Relaxed point defects in PbSnP2S6 (P21)

Each is one defect in a periodic cell, named by the atoms that it adds and removes. Nearby atoms may have rearranged, and its site needn't be the most stable one. Unless it was free, the lattice is the bulk crystal's, which may come from another functional.

P in place of one S atom (P13Pb6S35Sn6, charge -2, atomic moments summing to 0.4 μB), relaxed in r2SCAN:
60
Lattice="6.6479 7.6297 0.01 6.4457 0 9.3994 6.8502 -7.6297 -9.3793" pbc="T T T"
S 7.248 -5.498 -6.858
S 12.777 -1.53 -6.53
P 11.369 -0.076 -6.411
P 8.908 -3.103 -4.872
Pb 5.954 -3.82 -4.815
Pb 11.818 -3.871 -4.687
Pb 14.775 -0.227 -4.715
Pb 8.238 -0.373 -4.605
S 11.083 0.713 -4.608
P 8.795 3.788 -2.963
P 8.75 -3.859 -2.933
S 7.377 2.346 -2.876
S 14.045 2.263 -2.729
S 6.212 -1.64 -2.551
S 12.85 -1.627 -2.581
S 10.49 -4.357 -1.97
S 10.419 3.186 -1.925
S 2.695 -0.773 -1.76
P 14.565 -2.268 -1.688
S 9.314 -0.798 -1.719
S 15.933 -0.775 -1.743
P 7.933 5.389 -1.692
P 7.909 -2.276 -1.627
S 12.244 -6.894 -0.151
Sn 11.191 -2.109 -0.224
Sn 4.578 -1.906 -0.108
S 5.54 0.748 -0.129
S 12.256 0.81 -0.076
Sn 17.861 -1.786 0.01
Sn 2.096 1.961 -0.008
S 14.289 -3.115 0.131
Sn 8.69 2.023 0.05
S 7.626 4.56 0.133
S 7.593 -3.047 0.217
Sn 15.133 1.979 0.169
P 11.943 -6.08 1.679
P 5.329 1.546 1.708
P 11.96 1.604 1.73
S 10.591 -4.585 1.787
S 3.922 3.018 1.791
S 10.535 3.054 1.848
S 16.136 -0.651 2.005
S 2.811 -0.674 2.086
S 9.484 -0.657 2.135
S 7.032 2.182 2.584
S 13.662 2.259 2.634
S 5.926 -1.507 2.928
S 12.658 -1.423 2.863
P 4.504 -0.069 3.007
P 11.184 -0.039 3.015
S 8.953 -3.019 4.636
Pb 7.948 -0.212 4.629
S 8.909 4.619 4.609
S 4.203 0.756 4.815
S 10.901 0.755 4.846
Pb 11.854 3.605 4.757
S 7.108 2.333 6.445
P 8.523 3.754 6.393
S 12.701 6.031 6.787
S 10.2 3.158 7.363

S in place of one Pb atom (P12Pb5S37Sn6, charge +2), loosely relaxed in r2SCAN:
60
Lattice="6.6479 7.6297 0.01 6.4457 0 9.3994 6.8502 -7.6297 -9.3793" pbc="T T T"
S 10.76 -4.551 -7.535
S 7.244 -5.444 -6.802
S 12.806 -1.508 -6.623
P 11.398 -0.068 -6.46
S 8.884 -2.789 -4.853
Pb 5.116 -4.319 -4.788
Pb 12.304 -4.099 -4.767
Pb 14.616 -0.133 -4.764
S 7.592 -1.092 -4.621
S 11.137 0.608 -4.593
P 8.74 3.699 -2.966
S 7.344 -5.283 -2.9
P 8.694 -3.847 -2.938
S 6.393 -1.538 -2.915
S 7.327 2.289 -2.812
S 12.914 -1.635 -2.609
S 10.483 -4.341 -2.22
S 10.437 3.115 -2.015
S 2.768 -0.796 -1.86
S 9.437 -0.725 -1.853
P 14.628 -2.254 -1.673
P 8.036 -2.135 -1.681
S 15.974 -0.747 -1.749
P 8.017 5.382 -1.727
Sn 11.354 -2.092 -0.418
S 12.233 -6.794 -0.191
Sn 17.923 -1.758 -0.064
S 5.409 0.759 -0.108
Sn 8.634 2.005 -0.109
S 7.462 -2.874 0.021
S 12.421 0.666 -0.038
Sn 2.201 1.956 0.021
S 14.293 -3.099 0.128
S 7.839 4.621 0.155
Sn 4.27 -1.892 0.293
Sn 15.243 1.591 0.442
P 11.999 -6.055 1.663
P 5.294 1.582 1.719
P 12.048 1.572 1.71
S 10.588 -4.597 1.832
S 10.561 2.938 1.793
S 16.144 -0.654 1.963
S 2.778 -0.57 2.114
S 9.689 -0.865 2.159
S 7.041 2.161 2.57
S 13.732 2.238 2.612
S 5.88 -1.482 2.901
P 4.508 -0.003 3.059
P 11.175 0.048 3.082
S 12.727 -1.531 3.195
S 8.815 -3.139 4.588
S 8.912 4.619 4.6
Pb 7.987 -0.252 4.731
Pb 11.88 3.733 4.828
S 4.183 0.808 4.854
S 10.884 0.814 4.881
P 8.6 3.782 6.399
S 7.205 2.303 6.468
S 12.751 6.022 6.785
S 10.271 3.195 7.369

S in place of one Pb atom (P12Pb5S37Sn6, charge -2), loosely relaxed in r2SCAN:
60
Lattice="6.6479 7.6297 0.01 6.4457 0 9.3994 6.8502 -7.6297 -9.3793" pbc="T T T"
S 7.258 -5.412 -6.727
S 12.842 -1.514 -6.5
P 11.4 -0.077 -6.385
S 7.633 -0.433 -4.977
S 9.195 -3.366 -4.809
Pb 14.709 -0.109 -4.776
Pb 5.366 -4.082 -4.75
Pb 11.979 -4.076 -4.731
S 11.16 0.709 -4.574
P 8.79 -3.946 -2.965
P 8.756 3.773 -2.96
S 7.381 2.332 -2.864
S 13.982 2.289 -2.768
S 12.913 -1.64 -2.572
S 6.122 -1.714 -2.482
S 10.426 3.16 -1.963
S 10.428 -4.475 -1.894
P 7.939 -2.245 -1.759
S 2.781 -0.793 -1.769
S 9.331 -0.765 -1.848
P 14.612 -2.248 -1.655
S 15.982 -0.758 -1.723
P 7.979 5.412 -1.695
Sn 4.693 -2.073 -0.256
Sn 11.155 -1.822 -0.189
Sn 8.528 1.98 -0.164
S 12.341 -6.851 -0.093
S 5.613 0.732 -0.1
S 12.211 0.772 -0.109
Sn 2.132 2.014 -0.062
S 7.722 -3.002 0.125
Sn 17.863 -1.729 0.081
Sn 15.227 2.03 0.086
S 7.697 4.571 0.126
S 14.347 -3.098 0.169
P 12.021 -6.071 1.739
P 5.37 1.513 1.732
P 11.915 1.615 1.702
S 10.62 -4.605 1.844
S 3.997 3.008 1.819
S 10.453 3.006 1.808
S 16.238 -0.684 1.962
S 9.622 -0.815 2.109
S 2.798 -0.655 2.167
S 13.611 2.36 2.497
S 7.077 2.13 2.63
S 5.955 -1.532 2.905
P 4.525 -0.1 3.018
P 11.187 0.003 3.074
S 12.795 -1.367 3.218
S 8.916 -3.059 4.615
Pb 11.821 3.579 4.561
S 8.917 4.594 4.636
Pb 7.879 -0.192 4.699
S 4.306 0.724 4.85
S 10.759 0.874 4.834
P 8.598 3.772 6.44
S 7.205 2.308 6.56
S 12.777 6.093 6.776
S 10.265 3.187 7.418

S in place of one Pb atom (P12Pb5S37Sn6, charge -4), loosely relaxed in r2SCAN:
60
Lattice="6.6479 7.6297 0.01 6.4457 0 9.3994 6.8502 -7.6297 -9.3793" pbc="T T T"
S 7.148 -5.262 -6.776
S 12.924 -1.448 -6.551
P 11.441 -0.056 -6.365
S 9.203 -3.315 -5.005
Pb 5.138 -3.994 -4.787
Pb 12.08 -4.001 -4.801
Pb 14.725 -0.157 -4.674
S 11.301 0.708 -4.535
S 8.106 -0.543 -4.132
S 7.793 1.316 -3.282
P 8.748 -3.744 -3.134
S 7.263 -5.118 -2.9
P 8.552 3.903 -2.848
S 12.999 -1.606 -2.644
S 5.88 -1.594 -2.435
P 7.906 -1.842 -2.199
S 10.333 -4.314 -2.01
S 10.354 3.314 -1.965
S 16.035 -0.706 -1.75
P 14.666 -2.199 -1.694
S 2.793 -0.622 -1.638
P 8 5.59 -1.581
S 9.46 -0.693 -1.413
Sn 8.62 1.769 -0.477
Sn 15.039 2.233 -0.19
S 12.248 -6.748 -0.103
S 7.594 -2.948 -0.101
Sn 4.808 -2.192 -0.143
S 12.176 0.556 -0.127
S 5.724 0.748 -0.061
Sn 2.104 2.028 -0.078
S 14.393 -3.025 0.132
Sn 17.935 -1.686 0.07
S 7.667 4.649 0.158
Sn 11.051 -2.029 0.326
P 11.889 1.436 1.674
P 5.42 1.571 1.735
S 10.516 2.87 1.743
S 4.042 3.066 1.747
P 11.936 -6.004 1.75
S 10.378 -4.699 1.906
S 9.395 -0.762 2.076
S 16.262 -0.716 2.065
S 2.778 -0.52 2.187
S 13.664 1.971 2.495
S 7.071 2.212 2.705
S 12.463 -1.662 2.856
S 5.877 -1.513 3.001
P 11.117 -0.188 2.993
P 4.524 -0.019 3.026
S 9.005 4.64 4.628
S 8.776 -2.937 4.68
Pb 7.723 -0.185 4.763
S 10.763 0.654 4.781
S 4.327 0.85 4.849
Pb 12.422 2.956 4.835
P 8.663 3.822 6.411
S 7.214 2.4 6.551
S 12.752 6.238 6.895
S 10.285 3.15 7.43

S in place of one Pb atom (P12Pb5S37Sn6, charge +1, atomic moments summing to 0.7 μB), loosely relaxed in r2SCAN:
60
Lattice="6.6479 7.6297 0.01 6.4457 0 9.3994 6.8502 -7.6297 -9.3793" pbc="T T T"
S 7.254 -5.426 -6.759
S 12.748 -1.52 -6.546
P 11.361 -0.049 -6.417
S 9.203 -3.253 -4.879
Pb 12.034 -4.059 -4.765
Pb 5.284 -4.295 -4.723
Pb 14.718 -0.117 -4.704
S 11.066 0.676 -4.581
S 7.24 -0.563 -4.525
P 8.829 -3.98 -3.071
P 8.781 3.735 -2.958
S 7.381 -5.384 -2.918
S 6.358 -1.504 -2.873
S 7.36 2.33 -2.785
S 12.905 -1.642 -2.599
S 10.473 -4.519 -1.996
S 10.481 3.154 -2.016
S 9.446 -0.843 -1.855
P 8.044 -2.279 -1.832
S 2.736 -0.76 -1.835
P 14.629 -2.241 -1.664
S 15.949 -0.706 -1.718
P 8.004 5.399 -1.712
Sn 11.293 -2.219 -0.481
S 12.327 -6.865 -0.12
S 7.419 -3.052 -0.112
S 5.575 0.699 -0.123
Sn 2.112 1.976 -0.072
Sn 17.886 -1.764 0.043
S 12.43 0.698 -0.035
Sn 8.654 2.034 -0.034
S 14.33 -3.084 0.149
Sn 4.385 -1.865 0.212
S 7.793 4.622 0.158
Sn 15.171 1.75 0.423
P 12.024 -6.066 1.701
P 5.362 1.545 1.686
P 12.003 1.605 1.697
S 10.565 3.033 1.746
S 10.607 -4.602 1.815
S 3.966 3.015 1.775
S 16.148 -0.603 1.927
S 2.813 -0.612 2.048
S 9.583 -0.797 2.095
S 7.078 2.159 2.573
S 13.682 2.26 2.635
S 5.902 -1.535 2.848
P 4.531 -0.053 2.995
P 11.083 0.064 3.05
S 12.743 -1.352 3.267
S 8.853 -3.107 4.6
S 8.954 4.629 4.617
Pb 7.945 -0.215 4.705
S 4.212 0.72 4.818
S 10.694 0.913 4.807
Pb 11.901 3.744 4.882
P 8.605 3.789 6.405
S 7.212 2.33 6.498
S 12.734 6.019 6.793
S 10.272 3.203 7.398

S in place of one Pb atom (P12Pb5S37Sn6, charge -1, atomic moments summing to 0.6 μB), loosely relaxed in r2SCAN:
60
Lattice="6.6479 7.6297 0.01 6.4457 0 9.3994 6.8502 -7.6297 -9.3793" pbc="T T T"
S 7.264 -5.433 -6.697
S 12.841 -1.523 -6.466
P 11.4 -0.088 -6.37
S 7.444 -0.338 -4.993
Pb 11.967 -4.065 -4.774
S 9.178 -3.267 -4.773
Pb 14.8 -0.141 -4.791
Pb 5.363 -4.257 -4.668
S 11.096 0.687 -4.55
P 8.807 -3.941 -2.95
P 8.77 3.792 -2.97
S 7.398 2.343 -2.846
S 14.028 2.256 -2.774
S 12.912 -1.633 -2.551
S 6.209 -1.688 -2.515
S 10.452 3.198 -1.977
S 10.451 -4.491 -1.893
S 2.76 -0.764 -1.788
S 9.355 -0.795 -1.812
P 7.971 -2.279 -1.71
S 16.002 -0.76 -1.721
P 7.978 5.416 -1.694
P 14.625 -2.243 -1.645
Sn 4.69 -1.975 -0.266
Sn 11.232 -1.911 -0.291
S 12.344 -6.873 -0.066
S 5.635 0.761 -0.119
S 12.25 0.765 -0.106
Sn 2.104 2 -0.087
Sn 8.551 2.003 -0.139
S 7.699 -3.054 0.148
Sn 17.871 -1.764 0.077
Sn 15.268 1.988 0.098
S 7.715 4.589 0.136
S 14.36 -3.086 0.18
P 5.371 1.522 1.722
P 11.928 1.633 1.679
P 12.028 -6.082 1.761
S 3.981 2.998 1.828
S 10.51 3.065 1.778
S 10.627 -4.62 1.863
S 16.232 -0.699 1.99
S 9.552 -0.781 2.073
S 2.816 -0.673 2.119
S 7.075 2.142 2.628
S 13.627 2.297 2.552
S 5.96 -1.544 2.882
P 4.534 -0.109 2.989
P 11.072 0.071 3.029
S 12.723 -1.32 3.154
S 8.903 -3.047 4.604
Pb 11.84 3.619 4.585
S 8.921 4.577 4.636
Pb 7.841 -0.197 4.7
S 4.296 0.707 4.823
S 10.696 0.895 4.807
P 8.593 3.768 6.447
S 7.187 2.321 6.57
S 12.754 6.075 6.795
S 10.259 3.179 7.426

S in place of one Pb atom (P12Pb5S37Sn6, charge -3, atomic moments summing to 0.6 μB), loosely relaxed in r2SCAN:
60
Lattice="6.6479 7.6297 0.01 6.4457 0 9.3994 6.8502 -7.6297 -9.3793" pbc="T T T"
S 7.214 -5.326 -6.734
S 12.88 -1.508 -6.521
P 11.442 -0.07 -6.337
Pb 5.268 -3.989 -4.777
Pb 12 -4.032 -4.769
S 9.152 -3.182 -4.751
Pb 14.725 -0.184 -4.685
S 7.921 0.059 -4.457
S 11.285 0.705 -4.518
S 7.462 1.551 -3.29
P 8.777 -3.911 -2.951
P 8.588 3.921 -2.955
S 13.964 2.318 -2.798
S 12.985 -1.621 -2.617
S 6.175 -1.724 -2.465
S 10.342 3.309 -1.999
S 10.402 -4.543 -1.918
S 16.058 -0.75 -1.761
P 7.961 -2.274 -1.664
P 14.662 -2.225 -1.69
S 2.823 -0.605 -1.67
P 8.024 5.58 -1.655
S 9.387 -0.849 -1.621
Sn 4.655 -2.038 -0.263
Sn 8.679 1.961 -0.297
S 12.17 0.649 -0.159
S 12.312 -6.826 -0.057
S 5.655 0.796 -0.102
Sn 2.109 2.024 -0.075
Sn 15.216 1.951 -0.07
S 14.406 -3.036 0.146
Sn 17.901 -1.728 0.123
S 7.715 4.621 0.104
S 7.638 -3.14 0.156
Sn 11.146 -1.933 0.2
P 11.883 1.519 1.646
P 5.365 1.566 1.718
S 10.447 2.926 1.718
P 11.994 -6.043 1.779
S 3.97 3.048 1.816
S 10.485 -4.689 1.892
S 9.433 -0.708 1.984
S 16.247 -0.699 2.069
S 2.785 -0.59 2.141
S 13.592 2.194 2.46
S 7.037 2.22 2.652
S 12.49 -1.603 2.829
S 5.908 -1.513 2.921
P 11.132 -0.137 2.95
P 4.515 -0.055 2.991
S 8.919 -2.876 4.63
S 8.96 4.603 4.611
Pb 7.752 -0.149 4.66
S 10.746 0.694 4.744
Pb 12.123 3.205 4.707
S 4.299 0.786 4.825
P 8.643 3.795 6.408
S 7.212 2.364 6.558
S 12.79 6.269 6.866
S 10.292 3.15 7.399

S in place of one Pb atom (P12Pb5S37Sn6, charge -5, atomic moments summing to 0.4 μB), loosely relaxed in r2SCAN:
60
Lattice="6.6479 7.6297 0.01 6.4457 0 9.3994 6.8502 -7.6297 -9.3793" pbc="T T T"
S 10.816 -4.457 -7.453
S 7.178 -5.258 -6.756
S 12.889 -1.476 -6.535
P 11.464 -0.037 -6.359
S 9.055 -3.222 -4.743
Pb 14.651 -0.111 -4.703
Pb 5.401 -3.926 -4.596
S 8.061 -0.025 -4.595
Pb 11.955 -3.995 -4.54
S 11.346 0.722 -4.53
S 7.669 1.519 -3.433
P 8.74 -3.939 -2.933
P 8.389 3.665 -2.894
S 13.91 2.304 -2.77
S 12.992 -1.603 -2.643
S 6.171 -1.714 -2.477
S 10.408 -4.554 -1.964
S 10.328 3.281 -2.015
S 2.844 -0.626 -1.767
P 14.662 -2.231 -1.686
S 16.038 -0.727 -1.749
P 8.04 5.528 -1.697
P 7.948 -2.301 -1.637
S 9.347 -0.879 -1.572
Sn 4.558 -2.274 -0.404
S 12.146 0.622 -0.161
Sn 8.557 2.066 -0.153
S 12.328 -6.804 -0.076
S 5.382 0.972 -0.097
Sn 2.575 1.787 -0.066
S 14.388 -3.076 0.092
Sn 17.906 -1.677 0.074
Sn 15.199 1.909 0.111
S 7.555 -3.181 0.167
Sn 11.214 -1.97 0.234
S 7.781 4.732 0.168
P 11.859 1.497 1.642
S 10.429 2.926 1.711
P 11.99 -6.002 1.752
P 5.353 1.702 1.78
S 10.447 -4.669 1.864
S 9.436 -0.752 1.99
S 16.261 -0.671 2.05
S 2.776 -0.434 2.129
S 13.575 2.162 2.443
S 7.116 2.217 2.567
S 12.488 -1.624 2.765
S 5.856 -1.455 2.89
P 11.13 -0.163 2.956
P 4.519 0.043 3.015
S 8.611 -3.093 4.645
S 9.015 4.744 4.593
Pb 7.825 -0.316 4.692
S 10.781 0.636 4.75
Pb 12.295 3.298 4.801
S 4.287 0.812 4.87
P 8.657 3.847 6.344
S 7.262 2.378 6.412
S 12.779 6.27 6.896
S 10.329 3.204 7.302

S in place of one Sn atom (P12Pb6S37Sn5, charge +2), loosely relaxed in r2SCAN:
60
Lattice="6.6479 7.6297 0.01 6.4457 0 9.3994 6.8502 -7.6297 -9.3793" pbc="T T T"
S 7.032 -5.271 -6.84
S 12.823 -1.393 -6.519
P 11.28 -0.079 -6.425
Pb 12.328 -3.951 -4.996
S 9.309 -3.224 -4.687
Pb 8.048 0.033 -4.73
S 10.909 0.816 -4.668
Pb 14.821 -0.264 -4.569
Pb 5.34 -3.891 -4.425
P 8.73 -4.001 -2.979
P 8.77 3.709 -2.979
S 7.318 2.291 -2.905
S 13.971 2.236 -2.837
S 12.892 -1.6 -2.641
S 6.278 -1.729 -2.498
S 10.452 3.083 -2.051
S 10.348 -4.565 -1.759
S 2.676 -0.814 -1.781
S 9.371 -0.822 -1.751
S 15.973 -0.752 -1.773
P 8.042 -2.281 -1.748
P 14.576 -2.221 -1.709
P 7.942 5.321 -1.693
S 12.257 -6.939 -0.179
S 5.577 0.704 -0.163
S 12.315 0.817 -0.073
Sn 2.042 2.033 -0.096
S 9.131 -5.008 -0.006
Sn 17.764 -1.876 -0.019
S 14.328 -3.04 0.125
Sn 4.377 -1.804 0.098
S 7.698 4.529 0.146
S 7.796 -3.335 0.174
Sn 11.425 -1.659 0.151
Sn 8.725 1.95 0.163
S 10.451 -4.558 1.54
P 11.983 -6.169 1.627
P 5.33 1.518 1.654
P 12.006 1.554 1.78
S 3.965 3.012 1.789
S 10.581 3.007 1.882
S 16.1 -0.755 2.022
S 9.514 -0.644 2.028
S 2.848 -0.649 2.07
S 7.089 2.109 2.526
S 13.676 2.214 2.728
S 12.571 -1.553 2.873
S 5.974 -1.534 2.861
P 4.565 -0.076 2.998
P 11.179 -0.086 3.037
S 8.896 -3.073 4.604
S 8.771 4.534 4.566
Pb 11.829 3.578 4.693
Pb 7.81 -0.245 4.79
S 4.341 0.732 4.814
S 10.916 0.654 4.876
P 8.504 3.76 6.413
S 7.083 2.327 6.559
S 12.705 5.948 6.771
S 10.187 3.154 7.36

S in place of one Sn atom (P12Pb6S37Sn5, charge -2), loosely relaxed in r2SCAN:
60
Lattice="6.6479 7.6297 0.01 6.4457 0 9.3994 6.8502 -7.6297 -9.3793" pbc="T T T"
S 7.335 -5.429 -6.789
S 12.896 -1.5 -6.495
P 11.492 -0.053 -6.414
Pb 5.365 -4.021 -4.898
S 9.269 -2.981 -4.887
Pb 8.166 -0.135 -4.847
Pb 14.848 -0.061 -4.723
Pb 12.056 -3.984 -4.574
S 11.221 0.756 -4.597
S 7.473 -5.239 -3.148
P 8.9 -3.834 -3.084
P 8.778 3.678 -2.924
S 6.443 -1.47 -2.8
S 7.37 2.217 -2.829
S 12.962 -1.651 -2.537
S 10.57 -4.417 -2.131
S 10.458 3.107 -1.977
P 8.138 -2.056 -1.943
S 9.614 -0.68 -1.927
S 2.625 -0.857 -1.821
S 15.991 -0.751 -1.686
P 7.921 5.304 -1.689
P 14.675 -2.276 -1.634
Sn 11.353 -1.936 -0.183
S 12.379 -6.885 -0.115
S 5.636 0.717 -0.102
S 13.263 3.595 -0.122
Sn 17.869 -1.742 0.023
S 12.315 0.655 -0.001
Sn 8.344 1.803 0.009
S 7.976 -2.54 0.051
S 7.654 4.463 0.145
S 14.372 -3.107 0.188
Sn 2.126 1.914 0.157
Sn 11.176 5.011 0.317
P 12.043 -6.032 1.693
P 5.379 1.493 1.716
S 10.668 -4.604 1.796
P 11.973 1.445 1.807
S 3.999 2.98 1.847
S 10.458 2.852 1.898
S 16.247 -0.611 2.035
S 9.487 -0.823 2.142
S 2.752 -0.606 2.153
S 7.099 2.082 2.611
S 13.571 2.128 2.844
S 5.847 -1.656 2.865
S 12.653 -1.523 2.938
P 4.519 -0.12 2.993
P 11.135 -0.174 3.054
S 8.835 -3.16 4.625
S 8.922 4.575 4.656
S 4.328 0.683 4.834
Pb 11.795 3.516 4.759
Pb 7.935 -0.283 4.895
S 10.795 0.639 4.874
S 7.187 2.296 6.531
P 8.615 3.726 6.453
S 12.651 5.864 6.786
S 10.267 3.089 7.413

S in place of one Sn atom (P12Pb6S37Sn5, charge -4), loosely relaxed in r2SCAN:
60
Lattice="6.6479 7.6297 0.01 6.4457 0 9.3994 6.8502 -7.6297 -9.3793" pbc="T T T"
S 7.196 -5.547 -6.793
S 12.768 -1.575 -6.511
P 11.336 -0.153 -6.432
S 8.981 -3.4 -5.023
Pb 5.324 -4.075 -4.933
Pb 14.817 -0.193 -4.757
Pb 11.814 -4.095 -4.612
Pb 8.218 -0.227 -4.58
S 11.043 0.579 -4.582
P 8.618 -4.113 -3.137
S 13.859 2.075 -3.104
P 8.757 3.871 -2.827
S 5.957 -1.889 -2.676
S 7.39 2.378 -2.712
S 12.943 -1.68 -2.629
P 7.974 -2.119 -2.384
S 10.326 -4.58 -2.188
S 10.433 3.231 -1.881
S 15.979 -0.817 -1.76
S 2.678 -0.704 -1.828
P 14.62 -2.299 -1.689
P 7.901 5.527 -1.623
S 9.79 0.02 -1.527
S 8.161 -2.217 -0.291
Sn 4.941 -2.484 -0.2
S 12.222 -6.921 -0.126
Sn 11.141 -1.538 -0.106
S 5.776 0.748 -0.084
Sn 8.579 1.728 -0.112
Sn 17.906 -1.806 0.035
Sn 2.068 1.926 0.021
S 7.084 -3.919 0.057
S 14.347 -3.141 0.136
S 12.771 0.688 0.217
S 7.564 4.765 0.174
P 11.895 -6.109 1.704
P 5.421 1.509 1.724
S 10.538 -4.674 1.809
S 3.967 2.938 1.754
P 12.218 1.488 1.944
S 10.756 2.912 1.922
S 16.105 -0.757 2.049
S 2.859 -0.753 2.086
S 9.588 -0.639 2.149
S 7.004 2.187 2.766
S 6.026 -1.545 2.929
P 4.553 -0.144 2.951
S 12.655 -1.576 3.082
P 11.259 -0.106 3.147
S 13.77 2.13 3.069
Pb 11.839 3.63 4.567
S 8.916 4.471 4.618
S 8.881 -3.032 4.707
S 4.236 0.669 4.787
Pb 7.916 -0.134 4.869
S 10.869 0.739 4.929
P 8.567 3.686 6.433
S 7.096 2.293 6.542
S 12.672 6.075 6.761
S 10.202 3.037 7.422

S in place of one Sn atom (P12Pb6S37Sn5, charge -1, atomic moments summing to 0.7 μB), loosely relaxed in r2SCAN:
60
Lattice="6.6479 7.6297 0.01 6.4457 0 9.3994 6.8502 -7.6297 -9.3793" pbc="T T T"
S 7.389 -5.434 -6.757
S 12.917 -1.492 -6.477
P 11.527 -0.032 -6.396
Pb 5.4 -4.025 -4.904
S 9.295 -2.984 -4.873
Pb 8.194 -0.11 -4.834
Pb 12.104 -3.98 -4.563
S 11.266 0.754 -4.562
Pb 14.735 -0.075 -4.543
P 8.939 -3.831 -3.066
S 7.457 -5.192 -3.014
P 8.735 3.636 -2.974
S 6.48 -1.462 -2.829
S 7.29 2.221 -2.83
S 12.988 -1.659 -2.53
S 10.603 -4.441 -2.129
S 10.382 3.018 -2.009
P 8.152 -2.066 -1.947
S 2.752 -0.913 -1.786
S 9.627 -0.707 -1.835
S 16.015 -0.749 -1.677
P 7.959 5.295 -1.732
P 14.702 -2.284 -1.631
S 12.803 3.888 -0.243
S 12.419 -6.87 -0.101
S 5.572 0.535 -0.069
S 7.83 -2.733 0.035
Sn 11.451 -1.897 -0.023
S 12.302 0.696 -0.048
Sn 8.527 1.732 -0.034
Sn 17.897 -1.684 0.086
Sn 2.161 1.959 0.107
S 14.427 -3.108 0.203
S 7.809 4.492 0.155
Sn 10.628 5.411 0.282
P 12.1 -6.022 1.715
P 5.386 1.417 1.712
S 10.726 -4.594 1.819
P 11.947 1.484 1.771
S 4.056 2.947 1.824
S 10.388 2.814 1.904
S 16.279 -0.581 2.043
S 9.539 -0.863 2.07
S 2.775 -0.665 2.181
S 7.125 1.989 2.585
S 13.558 2.185 2.754
S 5.874 -1.663 2.937
S 12.702 -1.508 2.893
P 11.176 -0.17 3.02
P 4.544 -0.141 3.053
S 8.837 -3.206 4.589
Pb 7.872 -0.292 4.647
Pb 11.753 3.467 4.696
S 8.887 4.571 4.662
S 10.807 0.598 4.84
S 4.27 0.705 4.847
S 7.214 2.265 6.54
P 8.625 3.707 6.458
S 12.72 5.946 6.81
S 10.293 3.096 7.409

S in place of one Sn atom (P12Pb6S37Sn5, charge -3, atomic moments summing to 0.5 μB), loosely relaxed in r2SCAN:
60
Lattice="6.6479 7.6297 0.01 6.4457 0 9.3994 6.8502 -7.6297 -9.3793" pbc="T T T"
S 7.274 -5.534 -6.814
S 12.791 -1.553 -6.489
P 11.399 -0.102 -6.418
Pb 5.445 -4.136 -4.907
S 9.017 -3.167 -4.866
Pb 8.135 -0.191 -4.812
Pb 14.864 -0.21 -4.743
S 11.085 0.692 -4.599
Pb 11.855 -4.024 -4.477
S 13.986 2.067 -3.182
P 8.653 -3.996 -3.018
P 8.82 3.802 -2.915
S 7.456 2.313 -2.799
S 12.931 -1.684 -2.59
S 6.345 -1.48 -2.617
S 10.386 -4.551 -2.126
P 8.232 -1.951 -2
S 10.541 3.191 -2
S 2.671 -0.76 -1.822
P 14.617 -2.313 -1.665
S 15.97 -0.813 -1.732
P 7.95 5.416 -1.667
S 9.51 -0.284 -1.623
Sn 4.9 -2.458 -0.313
S 13.552 3.522 -0.177
S 12.277 -6.943 -0.135
S 5.758 0.831 -0.086
S 8.074 -2.461 0.019
Sn 17.827 -1.796 0.038
Sn 11.159 -1.706 -0.01
Sn 8.384 1.863 0.033
S 12.423 0.707 0.057
Sn 2.08 1.894 0.135
S 7.641 4.604 0.145
S 14.349 -3.136 0.166
P 11.964 -6.094 1.678
S 10.63 -4.642 1.808
P 5.408 1.536 1.753
S 3.948 2.954 1.843
P 12.042 1.534 1.85
S 10.623 2.982 1.914
S 16.152 -0.689 2.045
S 2.871 -0.717 2.058
S 9.523 -0.668 2.117
S 7.07 2.179 2.701
S 6.01 -1.576 2.904
S 13.669 2.133 2.901
S 12.61 -1.508 2.973
P 4.568 -0.151 2.95
P 11.178 -0.072 3.092
S 8.897 -3.06 4.64
Pb 11.806 3.586 4.638
S 8.909 4.46 4.64
S 4.279 0.65 4.792
Pb 7.836 -0.199 4.867
S 10.825 0.729 4.897
P 8.568 3.669 6.455
S 7.098 2.276 6.554
S 12.689 5.972 6.776
S 10.214 3.034 7.425

S in place of one P atom (P11Pb6S37Sn6, charge +1), relaxed in r2SCAN:
60
Lattice="6.6479 7.6297 0.01 6.4457 0 9.3994 6.8502 -7.6297 -9.3793" pbc="T T T"
S 7.227 -5.43 -6.763
S 12.805 -1.501 -6.508
P 11.376 -0.07 -6.393
Pb 5.348 -4.028 -4.806
Pb 12.103 -4.024 -4.764
S 9.086 -3.082 -4.784
Pb 14.739 -0.258 -4.571
Pb 8.095 -0.086 -4.602
S 11.043 0.731 -4.575
P 8.811 -4.011 -3.056
P 8.787 3.734 -2.989
S 7.305 -5.302 -2.861
S 7.333 2.317 -2.908
S 6.306 -1.616 -2.623
S 12.921 -1.629 -2.632
S 10.417 -4.516 -2.002
S 10.439 3.105 -2.026
S 2.708 -0.801 -1.799
S 9.342 -0.834 -1.781
S 15.998 -0.79 -1.765
S 7.963 -2.284 -1.714
P 14.597 -2.26 -1.694
P 7.962 5.354 -1.714
S 12.228 -6.872 -0.114
S 12.254 0.74 -0.108
S 5.576 0.754 -0.113
Sn 15.361 1.912 0.046
Sn 2.072 2.013 -0.007
Sn 8.709 2.022 0.031
S 7.658 -3.074 0.107
S 14.313 -3.074 0.138
Sn 4.505 -1.773 0.122
Sn 17.862 -1.806 0.086
S 7.676 4.551 0.124
Sn 11.31 -1.82 0.201
P 11.991 -6.071 1.722
P 5.333 1.572 1.715
P 11.993 1.568 1.719
S 10.562 -4.621 1.816
S 3.917 3.028 1.817
S 10.574 3.015 1.829
S 2.859 -0.658 2.034
S 9.534 -0.675 2.039
S 16.15 -0.682 2.04
S 7.032 2.21 2.616
S 13.696 2.245 2.593
S 5.963 -1.493 2.883
S 12.626 -1.505 2.854
P 4.538 -0.055 3.005
P 11.201 -0.067 3.01
S 8.903 -3.064 4.591
S 8.894 4.577 4.595
Pb 11.83 3.66 4.68
Pb 7.891 -0.204 4.824
S 4.221 0.736 4.818
S 10.928 0.7 4.839
P 8.574 3.751 6.411
S 7.14 2.321 6.499
S 12.734 6.001 6.748
S 10.232 3.134 7.377
